Relaxed structures from a DFT study of the aqueous equilibrium [Ge(C2O4)(OH)2(H2O)2] ⇌ [Ge(C2O4)(OH)3(H2O)]⁻ + H⁺; ligand, in any protonation state: oxalate

They can include metastable forms and fragments. Learned potentials proposed many of the starting structures.

A dissolved species (2 C, 1 Ge, 4 H and 7 O atoms, singlet), relaxed in B3LYP-D4 in a continuum of water:
14
pbc="F F F"
Ge 0.147 0.427 0.456
O -0.984 -0.899 -0.184
C -0.573 -1.513 -1.279
O -1.189 -2.388 -1.84
C 0.806 -0.993 -1.78
O 1.283 -0.043 -1.024
O 1.34 -1.451 -2.77
O 1.296 0.062 1.746
O -0.195 2.09 -0.032
O -1.234 0.568 1.909
H -2.144 0.769 1.623
H 2.176 -0.146 1.389
H -1.021 1.192 2.628
H 0.291 2.326 -0.841

A dissolved species (2 C, 1 Ge, 6 H and 8 O atoms, singlet), relaxed in B3LYP-D4 in a continuum of water:
17
pbc="F F F"
Ge 0.256 -0.05 0.447
O -0.002 1.032 -1.117
C 0.511 0.535 -2.207
O 0.492 1.072 -3.299
C 1.173 -0.86 -1.99
O 1.092 -1.274 -0.758
O 1.699 -1.467 -2.905
O 1.688 0.947 0.927
O 0.18 -1.299 1.745
O -0.978 1.292 1.363
O -1.58 -0.842 -0.195
H -0.082 -0.912 2.594
H -0.513 1.846 2.017
H 2.112 0.572 1.714
H -2.195 -0.234 -0.645
H -1.77 0.934 1.804
H -2.084 -1.292 0.506

A dissolved species (2 C, 1 Ge, 6 H and 8 O atoms, singlet), relaxed in B3LYP-D4 in a continuum of water:
17
pbc="F F F"
Ge -0.133 0.71 -0.861
O 0.351 -2.516 3.298
C -0.187 -2.35 2.102
O -0.887 -3.153 1.529
C 0.191 -0.973 1.493
O 0.913 -0.199 2.11
O -0.334 -0.793 0.33
O 0.817 1.775 0.194
O -1.901 0.859 -0.955
O -0.011 2.359 -2.206
O 0.693 -0.347 -2.03
H 0.101 -3.389 3.661
H 1.022 1.286 1.022
H -2.18 1.632 -1.471
H -0.286 2.196 -3.126
H 0.867 2.778 -2.254
H 0.965 0.124 -2.834

A dissolved species (2 C, 1 Ge, 6 H and 8 O atoms, singlet), relaxed in B3LYP-D4 in a continuum of water:
17
pbc="F F F"
Ge -0.186 0.017 0.142
O 0.319 -1.528 -0.889
C 1.45 -1.408 -1.519
O 1.962 -2.264 -2.22
C 2.132 -0.02 -1.304
O 1.445 0.777 -0.537
O 3.199 0.253 -1.824
O -1.266 0.738 -1.119
O 0.594 -0.649 1.627
O -0.52 1.77 1.18
O -1.914 -0.901 0.703
H -0.744 1.239 -1.765
H 0.122 -0.459 2.452
H -1.318 2.254 0.902
H -0.498 1.775 2.153
H -2.734 -0.494 0.37
H -2.044 -1.1 1.648

A dissolved species with 12 outer waters (2 C, 1 Ge, 28 H and 19 O atoms, singlet), relaxed in B3LYP-D4 in a continuum of water:
50
pbc="F F F"
Ge -0.164 -0.661 -0.995
O -1.162 -2.03 -1.786
C -0.562 -2.733 -2.723
O -1.083 -3.638 -3.337
C 0.907 -2.285 -2.965
O 1.249 -1.299 -2.193
O 1.616 -2.83 -3.792
O 0.807 -0.908 0.456
O -0.288 0.948 -1.74
O -1.689 -0.382 0.114
H -2.62 -0.221 -0.31
H 1.736 -1.249 0.326
H -1.563 0.383 0.786
H 0.368 1.142 -2.475
O -4.013 0.208 -0.676
H -3.749 1.099 -1.012
H -4.339 0.334 0.248
O -2.5 -1.706 2.54
H -1.634 -1.487 2.948
H -2.302 -1.617 1.59
O 1.501 1.602 -3.594
H 1.56 2.566 -3.669
H 2.318 1.323 -3.107
O 3.054 1.557 0.444
H 2.187 2.022 0.394
H 2.871 0.761 0.966
O 0.253 -1.127 3.106
H 0.381 -0.266 3.532
H 0.388 -0.96 2.139
O 2.764 -2.393 3.178
H 1.884 -1.956 3.26
H 3.333 -1.934 3.816
O 0.549 2.743 0.194
H 0.493 3.677 -0.062
H 0.231 2.227 -0.584
O 3.26 -1.92 0.518
H 3.216 -2.081 1.494
H 3.971 -1.274 0.391
O -2.697 2.39 -1.722
H -2.567 3.132 -1.112
H -1.834 1.918 -1.732
O 3.487 0.484 -2.082
H 2.912 -0.305 -2.086
H 3.354 0.877 -1.186
O -4.561 0.192 2.057
H -3.832 -0.402 2.348
H -4.372 1.042 2.483
O -1.397 1.601 1.724
H -0.668 2.118 1.301
H -1.055 1.32 2.587

A dissolved species with 12 outer waters (2 C, 1 Ge, 30 H and 20 O atoms, singlet), relaxed in B3LYP-D4 in a continuum of water:
53
pbc="F F F"
Ge 0.641 0.046 -0.142
O 0.357 1.365 -1.57
C 0.894 1.075 -2.711
O 0.845 1.782 -3.709
C 1.629 -0.298 -2.72
O 1.587 -0.902 -1.572
O 2.17 -0.722 -3.727
O 2.124 1.014 0.342
O 0.851 -1.33 1.035
O -0.592 1.116 0.911
O -0.97 -0.801 -0.865
H 1.454 -1.052 1.76
H -0.252 1.982 1.307
H 2.411 0.762 1.245
H -1.852 -0.304 -0.802
H -1.079 0.624 1.647
H -1.123 -1.789 -0.709
O 0.379 1.374 4.121
H 0.364 2.142 3.512
H -0.395 0.841 3.844
O -3.215 0.512 -0.84
H -3.596 0.559 0.05
H -2.888 1.428 -1.035
O 2.07 1.465 -6.232
H 1.829 2.302 -6.656
H 1.664 1.516 -5.341
O -1.304 -3.361 -0.5
H -1.311 -3.376 0.483
H -0.389 -3.625 -0.775
O 2.192 3.685 0.255
H 3.062 3.971 0.57
H 2.237 2.69 0.219
O -3.291 -4.867 -1.713
H -2.569 -4.361 -1.274
H -2.942 -5.766 -1.798
O -1.139 -2.641 2.183
H -0.797 -3.224 2.877
H -0.341 -2.187 1.787
O -1.763 -0.092 2.914
H -2.707 0.086 3.041
H -1.678 -1.067 2.763
O 0.231 3.321 2.044
H 0.973 3.623 1.453
H -0.428 4.032 2.044
O 2.395 -0.019 2.935
H 1.722 0.473 3.474
H 3.11 -0.271 3.536
O 1.218 -3.721 -1.476
H 1.875 -4.127 -0.89
H 1.465 -2.773 -1.512
O -2.017 2.883 -1.497
H -1.987 3.524 -0.77
H -1.122 2.484 -1.515

A dissolved species (2 C, 1 Ge, 3 H and 7 O atoms, charge -1, singlet), relaxed in B3LYP-D4 in a continuum of water:
13
pbc="F F F"
Ge -0.748 0.03 -0.263
O 0.409 0.38 1.352
C 1.664 0.145 1.186
O 2.551 0.297 2.015
C 1.982 -0.38 -0.243
O 0.919 -0.463 -1.003
O 3.106 -0.677 -0.598
O -1.58 -1.187 0.76
O -1.268 1.744 -0.203
O -1.476 -0.346 -1.89
H -2.228 -1.675 0.227
H -0.931 2.184 0.593
H -2.399 -0.051 -1.933

A dissolved species (2 C, 1 Ge, 5 H and 8 O atoms, charge -1, singlet), relaxed in B3LYP-D4 in a continuum of water:
16
pbc="F F F"
Ge 0.765 -1.342 -0.053
O -1.387 1.112 1.141
C -0.701 1.402 0.143
O 0.173 0.703 -0.436
C -0.947 2.812 -0.471
O -0.361 3.238 -1.44
O -1.869 3.512 0.172
O -0.196 -1.597 -1.557
O 1.431 -3.043 0.161
O 2.385 -0.579 -0.213
O -0.124 -1.28 1.499
H -2.202 2.966 0.918
H -0.11 -2.526 -1.826
H 0.754 -3.648 0.499
H 3.065 -1.263 -0.094
H -0.676 -0.468 1.557

A dissolved species (2 C, 1 Ge, 3 H and 7 O atoms, charge -1, singlet), relaxed in B3LYP-D4 in a continuum of water:
13
pbc="F F F"
Ge 0.588 -0.073 -0.494
O -0.692 -0.976 0.582
C -1.439 -0.25 1.376
O -2.308 -0.693 2.101
C -1.097 1.265 1.302
O -0.144 1.512 0.47
O -1.698 2.083 1.984
O 1.196 -1.663 -1.161
O 2.178 0.434 0.157
O -0.066 0.677 -1.987
H 0.474 -2.227 -1.478
H 2.858 -0.211 -0.097
H 0.148 0.122 -2.755

A dissolved species (2 C, 1 Ge, 3 H and 7 O atoms, charge -1, singlet), relaxed in B3LYP-D4 in a continuum of water:
13
pbc="F F F"
Ge 0.008 0.359 0.6
O -0.846 0.579 -1.193
C -0.585 -0.351 -2.046
O -0.996 -0.422 -3.196
C 0.352 -1.443 -1.457
O 0.72 -2.409 -2.097
O 0.692 -1.203 -0.216
O -1.665 0.341 1.249
O 0.798 1.936 0.269
O 0.934 -0.151 2.094
H -1.649 0.143 2.2
H 1.435 2.141 0.973
H 0.802 0.48 2.819

A dissolved species (2 C, 1 Ge, 5 H and 8 O atoms, charge -1, singlet), relaxed in B3LYP-D4 in a continuum of water:
16
pbc="F F F"
Ge -0.627 0.358 -0.221
O 1.187 0.983 0.195
C 1.77 0.401 1.192
O 2.889 0.659 1.612
C 0.894 -0.706 1.849
O -0.256 -0.851 1.276
O 1.296 -1.349 2.809
O 0.599 -1.312 -1.236
O -1.327 1.688 0.815
O -0.535 1.129 -1.873
O -2.099 -0.663 -0.555
H -2.293 1.614 0.832
H 0.147 -2.168 -1.166
H 0.181 1.781 -1.914
H -2.462 -0.442 -1.427
H 0.637 -1.121 -2.188

A dissolved species with 12 outer waters (2 C, 1 Ge, 27 H and 19 O atoms, charge -1, singlet), relaxed in B3LYP-D4 in a continuum of water:
49
pbc="F F F"
Ge 1.084 1.103 0.706
O 0.157 1.545 -1.01
C 0.454 0.782 -1.996
O -0.031 0.838 -3.125
C 1.518 -0.284 -1.632
O 1.988 -1.052 -2.447
O 1.853 -0.245 -0.365
O -0.576 1.023 1.391
O 1.91 2.681 0.557
O 1.997 0.432 2.157
H -0.585 0.578 2.277
H 2.573 2.793 1.277
H 1.376 0.231 2.891
O -3.697 -0.844 -4.049
H -3.972 -0.564 -4.936
H -3.467 -0.005 -3.573
O -0.908 -3.961 0.75
H -1.816 -4.252 0.922
H -0.987 -3.267 0.043
O -0.204 -0.385 3.663
H -0.546 -0.315 4.566
H -0.089 -1.356 3.463
O 3.738 2.485 2.678
H 3.204 1.658 2.718
H 3.496 2.982 3.475
O 0.364 -2.912 2.969
H -0.118 -3.268 2.184
H 1.282 -2.741 2.651
O -1.081 -1.767 -3.843
H -0.604 -0.917 -3.797
H -2.019 -1.503 -3.998
O 2.902 -2.17 2.067
H 3.579 -2.255 2.755
H 2.676 -1.209 2.047
O -1.003 -1.968 -1.058
H -1.636 -1.27 -0.778
H -1.049 -1.988 -2.041
O 3.166 2.92 -1.933
H 2.727 2.837 -1.057
H 3.374 2.009 -2.185
O -2.614 0.101 -0.167
H -3.379 -0.094 0.394
H -1.921 0.469 0.435
O -2.834 1.338 -2.633
H -1.896 1.328 -2.908
H -2.811 0.959 -1.723
O -1.988 3.436 1.005
H -1.495 2.605 1.172
H -2.091 3.458 0.041

A dissolved species with 12 outer waters (2 C, 1 Ge, 29 H and 20 O atoms, charge -1, singlet), relaxed in B3LYP-D4 in a continuum of water:
52
pbc="F F F"
Ge -0.022 0.736 0.178
O 1.782 1.55 0.093
C 2.615 1.176 0.997
O 3.763 1.593 1.128
C 2.037 0.1 1.959
O 0.801 -0.168 1.74
O 2.738 -0.428 2.82
O 0.828 -0.829 -0.782
O -0.537 2.175 1.227
O -0.442 1.423 -1.477
O -1.553 -0.269 0.407
H -1.509 2.245 1.25
H 0.837 -1.729 -0.316
H 0.054 2.252 -1.687
H -2.305 0.336 0.597
H 0.448 -0.956 -1.692
O -3.039 2.047 -1.897
H -3.43 1.318 -2.401
H -2.084 1.795 -1.779
O -0.48 -0.763 -3.149
H -1.259 -1.225 -2.764
H -0.556 0.152 -2.793
O 1.783 -3.08 2.913
H 2.14 -2.17 3.014
H 2.538 -3.664 3.08
O -2.399 -1.954 -1.518
H -3.348 -1.815 -1.655
H -2.131 -1.295 -0.819
O 0.86 3.8 -2.02
H 0.299 4.368 -2.569
H 0.786 4.172 -1.104
O 0.623 4.522 0.609
H 0.163 3.678 0.874
H -0.02 5.226 0.778
O 0.92 -3.189 0.306
H 1.225 -3.172 1.248
H -0.007 -3.546 0.32
O 2.605 -4.513 -1.431
H 1.992 -4.081 -0.79
H 2.425 -5.461 -1.341
O -1.698 -3.967 0.33
H -1.877 -3.427 1.135
H -2.016 -3.391 -0.401
O -3.387 1.794 0.787
H -4.294 1.699 1.113
H -3.451 1.936 -0.191
O 4.409 3.678 -0.643
H 5.357 3.839 -0.525
H 4.204 2.942 -0.025
O -1.89 -2.121 2.388
H -1.732 -1.402 1.725
H -2.768 -1.936 2.754
